Relaxed structures from a DFT study of Cl on S's site in free-standing monolayer WS2 (2H) under 4% biaxial tension

They can include metastable forms and reference structures, such as a clean host or a free molecule. Learned potentials proposed many of the starting structures, and made any amorphous part.

A slab (ClS71W36, charge -2, net moment 3 μB), relaxed in r2SCAN+rVV10:
108
Lattice="19.7807 0 0 -9.8903 17.1306 0 0 0 19" pbc="T T F"
S 16.419 1.873 7.817
S -1.654 4.83 7.817
S 14.821 4.767 7.848
S 3.293 1.915 7.909
S 6.594 1.903 7.878
S 9.884 1.901 7.867
S 13.162 1.895 7.853
S 1.665 4.73 7.913
S 4.944 4.761 7.894
S 8.237 4.761 7.875
S 11.528 4.76 7.861
S -3.302 7.64 7.853
S 0.01 7.613 7.882
S 3.298 7.607 7.892
S 6.591 7.615 7.884
S 9.884 7.617 7.873
S 13.18 7.622 7.861
S -4.946 10.476 7.867
S -1.644 10.472 7.87
S 1.653 10.467 7.882
S 4.946 10.468 7.886
S 8.239 10.47 7.884
S 11.534 10.472 7.875
S -6.593 13.323 7.878
S -3.295 13.325 7.872
S 0.004 13.322 7.874
S 3.301 13.32 7.882
S 6.6 13.326 7.892
S 9.887 13.323 7.894
S -8.254 16.176 7.909
S -4.951 16.182 7.884
S -1.649 16.177 7.872
S 1.647 16.173 7.87
S 4.951 16.17 7.882
S 8.275 16.179 7.913
S -0.014 1.912 8.021
W 17.99 2.937 9.277
W 13.182 0 9.385
W 16.484 0.004 9.398
W 4.964 2.856 9.41
W 8.246 2.855 9.39
W 11.532 2.855 9.379
W 14.808 2.851 9.359
W -3.307 5.736 9.359
W -0.003 5.708 9.398
W 3.303 5.712 9.42
W 6.597 5.713 9.402
W 9.89 5.711 9.386
W 13.179 5.715 9.372
W -4.948 8.571 9.379
W -1.652 8.57 9.385
W 1.65 8.568 9.402
W 4.946 8.566 9.404
W 8.242 8.565 9.397
W 11.538 8.565 9.386
W -6.591 11.417 9.39
W -3.295 11.421 9.386
W 0.001 11.421 9.393
W 3.297 11.42 9.401
W 6.593 11.419 9.404
W 9.89 11.416 9.402
W -8.233 14.259 9.41
W -4.94 14.272 9.394
W -1.645 14.274 9.389
W 1.649 14.274 9.393
W 4.944 14.273 9.402
W 8.243 14.27 9.42
W -6.589 17.128 9.416
W -3.291 17.128 9.394
W 0.001 17.129 9.386
W 1.696 2.859 9.463
W 9.91 17.087 9.462
S 3.357 1.897 10.942
S 6.615 1.899 10.914
S 9.894 1.903 10.902
S 13.179 1.907 10.896
S 16.474 1.926 10.879
S -1.673 4.755 10.879
S 1.648 4.777 10.94
S 4.96 4.762 10.928
S 8.251 4.758 10.91
S 11.541 4.759 10.896
S 14.829 4.762 10.875
S -3.304 7.618 10.896
S -0.008 7.615 10.909
S 3.298 7.622 10.925
S 6.598 7.615 10.918
S 9.894 7.611 10.907
S 13.188 7.611 10.896
S -4.942 10.466 10.902
S -1.65 10.468 10.905
S 1.645 10.472 10.917
S 4.944 10.469 10.921
S 8.243 10.464 10.918
S 11.544 10.462 10.91
S -6.579 13.308 10.914
S -3.291 13.32 10.907
S 0 13.324 10.909
S 3.293 13.325 10.917
S 6.587 13.318 10.925
S 9.895 13.309 10.928
S -8.207 16.13 10.942
S -4.931 16.171 10.917
S -1.642 16.176 10.907
S 1.648 16.181 10.905
S 4.94 16.185 10.909
S 8.226 16.17 10.94
Cl 0.222 1.776 11.183

A slab (ClS71W36, charge -2, net moment 1 μB), relaxed in r2SCAN+rVV10:
108
Lattice="19.7807 0 0 -9.8903 17.1306 0 0 0 19" pbc="T T F"
S 9.889 1.902 7.948
S -0.002 7.61 7.949
S 3.3 7.615 7.95
S -4.949 10.467 7.948
S -1.65 10.468 7.946
S 1.647 10.469 7.946
S 4.944 10.468 7.948
S -3.298 13.322 7.946
S -0.002 13.323 7.944
S 3.296 13.322 7.946
S -4.95 16.179 7.95
S -1.649 16.177 7.946
S 1.647 16.178 7.946
S -0.004 1.9 8.033
S 3.306 1.914 7.952
S 6.597 1.905 7.95
S 13.181 1.904 7.95
S 16.472 1.916 7.952
S -1.665 4.761 7.951
S 1.662 4.76 7.952
S 4.952 4.762 7.954
S 8.244 4.759 7.95
S 11.535 4.76 7.951
S 14.825 4.761 7.955
S -3.303 7.615 7.951
S 6.596 7.614 7.951
S 9.888 7.612 7.95
S 13.182 7.613 7.951
S 8.241 10.464 7.951
S 11.536 10.464 7.951
S -6.595 13.317 7.951
S 6.591 13.318 7.951
S 9.888 13.313 7.956
S -8.248 16.163 7.951
S 4.947 16.18 7.952
S 8.247 16.161 7.952
W 3.292 -0.001 9.465
W 13.182 -0.002 9.463
W 16.489 0.002 9.466
W 1.698 2.883 9.468
W 4.955 2.859 9.47
W 8.246 2.855 9.465
W 11.533 2.855 9.465
W 14.82 2.858 9.472
W 18.075 2.887 9.471
W -0.002 5.706 9.464
W 3.305 5.717 9.47
W 6.598 5.712 9.467
W 9.889 5.711 9.467
W 13.179 5.712 9.468
W 16.472 5.716 9.472
W -1.649 8.568 9.462
W 1.647 8.567 9.462
W 4.947 8.568 9.465
W 8.242 8.563 9.467
W 11.535 8.563 9.467
W 14.829 8.566 9.465
W -3.298 11.419 9.462
W -0.002 11.421 9.46
W 3.295 11.42 9.462
W 6.591 11.415 9.466
W 9.889 11.412 9.469
W 13.185 11.414 9.465
W -4.943 14.273 9.462
W -1.649 14.273 9.461
W 1.646 14.274 9.461
W 4.942 14.271 9.463
W 8.237 14.26 9.473
W 11.538 14.262 9.472
W -3.296 17.128 9.462
W -0.001 17.129 9.462
W 9.89 17.065 9.472
S 3.316 1.903 10.981
S 6.602 1.901 10.98
S 9.888 1.9 10.98
S 13.175 1.9 10.982
S 16.461 1.903 10.985
S -1.66 4.778 10.985
S 1.658 4.775 10.981
S 4.954 4.763 10.984
S 8.244 4.757 10.982
S 11.533 4.758 10.983
S 14.823 4.763 10.985
S -3.301 7.623 10.98
S -0.002 7.613 10.975
S 3.299 7.622 10.979
S 6.594 7.616 10.982
S 9.888 7.612 10.984
S 13.184 7.615 10.983
S -4.946 10.468 10.98
S -1.649 10.469 10.976
S 1.646 10.47 10.976
S 4.941 10.468 10.98
S 8.239 10.464 10.983
S 11.538 10.464 10.983
S -6.587 13.315 10.98
S -3.296 13.322 10.977
S -0.002 13.322 10.977
S 3.293 13.322 10.977
S 6.584 13.315 10.982
S 9.888 13.31 10.986
S -8.231 16.159 10.985
S -4.946 16.177 10.975
S -1.648 16.175 10.977
S 1.646 16.176 10.977
S 4.944 16.178 10.975
S 8.23 16.158 10.986
Cl -0.006 1.9 11.056

A slab (ClS71W36, charge -2, net moment 1 μB), relaxed in r2SCAN+rVV10:
108
Lattice="19.7807 0 0 -9.8903 17.1306 0 0 0 19" pbc="T T F"
S 9.89 1.904 7.946
S 13.183 1.905 7.949
S 8.244 4.76 7.949
S 11.536 4.761 7.949
S -3.301 7.616 7.949
S 3.301 7.616 7.949
S 6.597 7.615 7.95
S 9.89 7.613 7.949
S 13.184 7.614 7.949
S -4.947 10.468 7.946
S -1.649 10.468 7.945
S 1.648 10.469 7.945
S 4.945 10.469 7.946
S 8.242 10.465 7.95
S 11.538 10.465 7.949
S -3.296 13.323 7.945
S 0 13.324 7.942
S 3.297 13.323 7.945
S 6.593 13.319 7.949
S -4.948 16.18 7.95
S -1.648 16.178 7.945
S 1.648 16.179 7.945
S -0.003 1.904 8.035
S 3.307 1.914 7.953
S 6.597 1.906 7.951
S 16.474 1.916 7.951
S -1.664 4.761 7.951
S 1.664 4.76 7.953
S 4.952 4.763 7.954
S 14.827 4.763 7.954
S -0.001 7.609 7.95
S -6.594 13.319 7.951
S 9.889 13.315 7.955
S -8.246 16.165 7.953
S 4.949 16.181 7.951
S 8.249 16.163 7.953
W 3.295 0 9.466
W 9.891 -0.001 9.461
W 13.184 -0.001 9.461
W 16.489 0.003 9.466
W 1.701 2.884 9.471
W 4.955 2.86 9.472
W 8.247 2.857 9.464
W 11.534 2.857 9.464
W 14.823 2.859 9.471
W 18.075 2.888 9.473
W -0.001 5.705 9.466
W 3.307 5.719 9.471
W 6.599 5.713 9.467
W 9.89 5.712 9.465
W 13.181 5.714 9.467
W 16.474 5.718 9.471
W -1.649 8.568 9.461
W 1.649 8.568 9.461
W 4.948 8.569 9.464
W 8.243 8.564 9.465
W 11.537 8.564 9.465
W 14.831 8.568 9.464
W -3.297 11.42 9.461
W 0 11.422 9.459
W 3.296 11.421 9.46
W 6.592 11.416 9.464
W 9.89 11.413 9.467
W 13.187 11.415 9.464
W -4.942 14.275 9.462
W -1.647 14.274 9.459
W 1.647 14.275 9.459
W 4.943 14.273 9.462
W 8.239 14.262 9.471
W 11.539 14.264 9.472
W -3.295 17.128 9.462
W 9.891 17.069 9.472
S 3.318 1.902 10.984
S 6.604 1.901 10.979
S 9.89 1.901 10.978
S 13.176 1.9 10.98
S 16.461 1.903 10.986
S -1.66 4.779 10.986
S 1.66 4.776 10.983
S 4.955 4.765 10.985
S 8.246 4.758 10.981
S 11.535 4.759 10.981
S 14.824 4.765 10.984
S -3.3 7.624 10.98
S -0.001 7.614 10.974
S 3.3 7.624 10.98
S 6.596 7.617 10.981
S 9.89 7.613 10.982
S 13.185 7.616 10.981
S -4.944 10.469 10.978
S -1.647 10.471 10.975
S 1.647 10.471 10.975
S 4.942 10.47 10.979
S 8.24 10.465 10.981
S 11.54 10.465 10.982
S -6.587 13.315 10.979
S -3.294 13.323 10.976
S 0 13.324 10.975
S 3.294 13.323 10.975
S 6.586 13.315 10.98
S 9.889 13.311 10.985
S -8.23 16.16 10.985
S -4.944 16.178 10.976
S -1.646 16.176 10.976
S 1.647 16.177 10.976
S 4.944 16.179 10.974
S 8.232 16.16 10.984
Cl -0.004 1.905 11.058

A slab (ClS71W36, charge +1), relaxed in rev-vdW-DF2:
108
Lattice="19.801 0 0 -9.9005 17.1482 0 0 0 19" pbc="T T F"
S 3.299 1.924 7.933
S 6.6 1.91 7.926
S 9.9 1.908 7.922
S 13.201 1.91 7.925
S 16.503 1.925 7.932
S -1.666 4.753 7.932
S 1.666 4.752 7.933
S 4.956 4.766 7.932
S 8.252 4.766 7.924
S 11.549 4.766 7.924
S 14.845 4.767 7.931
S -3.305 7.619 7.925
S 0 7.609 7.927
S 3.305 7.619 7.925
S 6.604 7.621 7.924
S 9.901 7.621 7.924
S 13.197 7.622 7.924
S -4.953 10.478 7.923
S -1.651 10.476 7.921
S 1.651 10.476 7.921
S 4.953 10.478 7.922
S 8.252 10.477 7.924
S 11.549 10.477 7.924
S -6.604 13.335 7.926
S -3.304 13.338 7.922
S 0 13.337 7.92
S 3.304 13.338 7.92
S 6.605 13.335 7.925
S 9.901 13.331 7.931
S -8.267 16.187 7.933
S -4.961 16.202 7.929
S -1.653 16.198 7.921
S 1.653 16.198 7.921
S 4.961 16.202 7.927
S 8.268 16.187 7.932
S 0 1.905 8.001
W 3.287 0.008 9.463
W 6.599 0.004 9.458
W 9.901 0.002 9.455
W 13.203 0.004 9.456
W 16.514 0.008 9.462
W 1.683 2.877 9.479
W 4.959 2.863 9.469
W 8.252 2.861 9.459
W 11.549 2.861 9.458
W 14.842 2.863 9.468
W 18.118 2.877 9.478
W 0 5.701 9.462
W 3.309 5.721 9.469
W 6.606 5.72 9.462
W 9.901 5.718 9.459
W 13.195 5.72 9.462
W 16.492 5.721 9.468
W -1.652 8.571 9.457
W 1.652 8.571 9.457
W 4.954 8.574 9.458
W 8.252 8.573 9.459
W 11.549 8.573 9.459
W 14.847 8.574 9.458
W -3.302 11.431 9.455
W 0 11.43 9.453
W 3.302 11.431 9.454
W 6.602 11.429 9.458
W 9.9 11.425 9.462
W 13.199 11.429 9.459
W -4.954 14.29 9.458
W -1.652 14.291 9.454
W 1.652 14.291 9.453
W 4.954 14.29 9.456
W 8.25 14.28 9.468
W 11.551 14.28 9.469
W 9.901 17.111 9.479
S 3.319 1.908 11.005
S 6.61 1.905 10.996
S 9.901 1.905 10.991
S 13.191 1.905 10.994
S 16.481 1.908 11.003
S -1.662 4.779 11.004
S 1.662 4.779 11.004
S 4.962 4.771 11.001
S 8.255 4.765 10.995
S 11.547 4.764 10.995
S 14.839 4.77 11
S -3.305 7.63 10.995
S 0 7.616 10.989
S 3.305 7.63 10.995
S 6.603 7.625 10.995
S 9.9 7.621 10.994
S 13.198 7.624 10.995
S -4.95 10.479 10.991
S -1.65 10.479 10.988
S 1.65 10.479 10.988
S 4.95 10.48 10.99
S 8.249 10.475 10.995
S 11.551 10.475 10.995
S -6.596 13.329 10.996
S -3.3 13.338 10.989
S 0 13.337 10.986
S 3.301 13.338 10.987
S 6.595 13.33 10.994
S 9.9 13.323 11.001
S -8.243 16.178 11.004
S -4.955 16.198 10.99
S -1.65 16.195 10.988
S 1.651 16.196 10.988
S 4.955 16.198 10.988
S 8.243 16.178 11.004
Cl 0 1.906 11.08

A slab (ClS71W36, net moment 1 μB), relaxed in rev-vdW-DF2:
108
Lattice="19.801 0 0 -9.9005 17.1482 0 0 0 19" pbc="T T F"
S 3.304 1.921 7.937
S 6.602 1.909 7.932
S 9.901 1.907 7.929
S 13.199 1.909 7.932
S 16.498 1.922 7.936
S -1.666 4.757 7.936
S 1.666 4.758 7.937
S 4.957 4.767 7.937
S 8.253 4.766 7.931
S 11.549 4.766 7.931
S 14.844 4.767 7.937
S -3.304 7.621 7.932
S 0 7.613 7.933
S 3.305 7.621 7.932
S 6.604 7.622 7.931
S 9.9 7.621 7.931
S 13.197 7.621 7.931
S -4.952 10.478 7.93
S -1.651 10.477 7.928
S 1.651 10.477 7.928
S 4.952 10.479 7.929
S 8.252 10.476 7.931
S 11.549 10.476 7.931
S -6.603 13.334 7.933
S -3.302 13.338 7.928
S 0 13.337 7.927
S 3.302 13.338 7.928
S 6.603 13.334 7.932
S 9.9 13.329 7.937
S -8.263 16.185 7.937
S -4.958 16.199 7.933
S -1.651 16.197 7.928
S 1.652 16.197 7.928
S 4.958 16.2 7.934
S 8.264 16.185 7.937
S -0.001 1.905 8.007
W 3.291 0.004 9.465
W 6.6 0.001 9.461
W 9.901 0.001 9.459
W 13.2 0.002 9.461
W 16.511 0.007 9.465
W 1.689 2.88 9.475
W 4.96 2.863 9.471
W 8.254 2.861 9.462
W 11.548 2.861 9.462
W 14.841 2.862 9.471
W 18.111 2.881 9.477
W -0.002 5.705 9.465
W 3.31 5.723 9.471
W 6.606 5.719 9.466
W 9.901 5.717 9.464
W 13.194 5.719 9.466
W 16.492 5.722 9.471
W -1.652 8.573 9.461
W 1.652 8.573 9.461
W 4.954 8.576 9.462
W 8.252 8.573 9.464
W 11.549 8.573 9.464
W 14.847 8.575 9.462
W -3.301 11.431 9.459
W 0 11.431 9.458
W 3.301 11.432 9.459
W 6.601 11.428 9.462
W 9.901 11.425 9.466
W 13.199 11.428 9.462
W -4.951 14.289 9.461
W -1.651 14.29 9.458
W 1.651 14.291 9.458
W 4.952 14.289 9.461
W 8.249 14.278 9.471
W 11.55 14.279 9.471
W 9.901 17.103 9.477
S 3.32 1.907 11.001
S 6.61 1.904 10.995
S 9.901 1.904 10.993
S 13.191 1.904 10.996
S 16.481 1.907 11.003
S -1.662 4.78 11.003
S 1.661 4.779 11
S 4.961 4.77 11
S 8.254 4.764 10.996
S 11.547 4.764 10.996
S 14.839 4.77 11.001
S -3.304 7.63 10.995
S 0 7.618 10.99
S 3.304 7.63 10.995
S 6.603 7.624 10.996
S 9.9 7.621 10.996
S 13.198 7.624 10.996
S -4.95 10.479 10.993
S -1.65 10.48 10.99
S 1.65 10.48 10.99
S 4.949 10.48 10.993
S 8.249 10.475 10.996
S 11.552 10.475 10.996
S -6.595 13.329 10.995
S -3.299 13.337 10.99
S 0 13.337 10.989
S 3.3 13.338 10.99
S 6.595 13.329 10.996
S 9.9 13.324 11.001
S -8.242 16.177 11.002
S -4.953 16.197 10.99
S -1.65 16.195 10.99
S 1.65 16.195 10.99
S 4.953 16.197 10.99
S 8.242 16.177 11.001
Cl -0.002 1.905 11.073
